Relaxed structures from a DFT study of the aqueous cleavage of the Si-O bond of Si(OH)3-OHf(OH)3 (a cluster model of a silicate of Hf) by H3PO4; 3 further explicit waters

They can include metastable forms and fragments. Learned potentials proposed many of the starting structures.

The reactants' complex (15 H, 1 Hf, 14 O, 1 P and 1 Si atoms, singlet), relaxed in B3LYP-D4 in a continuum of water:
32
pbc="F F F"
O -0.881 -0.675 1.305
Hf 0.418 1.124 1.112
O -0.789 1.564 2.989
O 1.479 2.685 1.593
O -0.992 1.838 -0.143
Si -1.537 1.667 -1.656
O -2.141 3.048 -2.296
O -2.786 0.62 -1.782
O -0.261 1.103 -2.561
O -1.594 -1.658 -0.945
P -0.529 -2.317 -1.813
O -0.658 -3.772 -2.095
O -0.47 -1.535 -3.211
O 0.899 -2.059 -1.128
O 1.707 -0.221 2.363
O 1.537 -2.706 1.528
O 1.444 0.442 -0.546
H -0.634 -1.396 1.905
H -0.791 2.453 3.38
H 1.912 3.352 2.134
H -1.579 3.837 -2.301
H -2.52 -0.296 -1.511
H 0.537 0.932 -1.995
H 1.312 -2.623 0.574
H -1.18 -1.107 0.426
H -0.423 -0.548 -3.102
H 2.621 0.061 2.53
H 1.732 -1.19 2.082
H -1.675 1.188 3.124
H 2.331 -3.262 1.56
H 2.407 0.536 -0.591
H 1.106 -1.088 -0.926

The products' complex (15 H, 1 Hf, 14 O, 1 P and 1 Si atoms, singlet), relaxed in B3LYP-D4 in a continuum of water:
32
pbc="F F F"
O -0.509 -1.826 -0.567
Hf 1.526 -1.135 -1.257
O 1.264 0.505 0.261
O 3.342 -0.469 -1.707
O 0.456 -0.011 -2.603
Si -1.5 2.487 -0.772
O 0.092 2.878 -0.606
O -2.458 3.781 -1.007
O -1.602 1.407 -1.957
O -2.376 -0.612 0.761
P -1.952 0.589 1.555
O -0.58 0.506 2.179
O -3.05 0.976 2.653
O -2.054 1.904 0.668
O 2.183 -2.115 0.681
O 0.557 -1.899 2.73
O 1.704 -2.886 -2.192
H -0.595 -2.762 -0.332
H 0.648 0.43 1.043
H 3.855 0.317 -1.481
H 0.34 3.584 0.012
H -2.362 4.294 -1.823
H -0.798 0.836 -2.209
H 1.005 -1.835 3.587
H -1.225 -1.33 -0.053
H -3.174 0.3 3.341
H 2.44 -3.047 0.607
H 1.584 -2.042 1.492
H 1.07 1.393 -0.117
H 0.091 -1.033 2.61
H 1.145 -3.673 -2.213
H 0.934 0.49 -3.28

An intermediate (15 H, 1 Hf, 14 O, 1 P and 1 Si atoms, singlet), relaxed in B3LYP-D4 in a continuum of water:
32
pbc="F F F"
O 1.119 -2.017 -1.212
Hf -0.813 -1.588 -0.679
O -0.07 -2.194 1.379
O -1.725 -3.269 -1.055
O -0.175 0.397 0.059
Si 1.167 1.29 0.915
O 2.446 2.058 1.782
O -0.05 2.293 1.517
O 1.545 -0.191 1.622
O 2.781 2.337 -2.824
P 1.885 1.393 -2.114
O 2.396 -0.083 -2.244
O 0.428 1.47 -2.701
O 1.827 1.741 -0.586
O -2.62 -0.915 0.454
O -2.385 1.013 2.215
O -1.164 -0.522 -2.383
H 1.703 -2.578 -0.681
H -0.737 -2.234 2.083
H -2.301 -4.035 -1.125
H 2.753 2.892 1.402
H 0.276 2.981 2.116
H 2.328 -0.166 2.191
H -1.575 1.533 1.984
H 1.866 -0.858 -1.802
H -0.199 0.665 -2.585
H -2.563 -0.174 1.141
H -3.274 -1.561 0.761
H 0.595 -1.487 1.646
H -3.116 1.649 2.196
H -1.547 -0.896 -3.189
H -0.802 1.054 -0.282
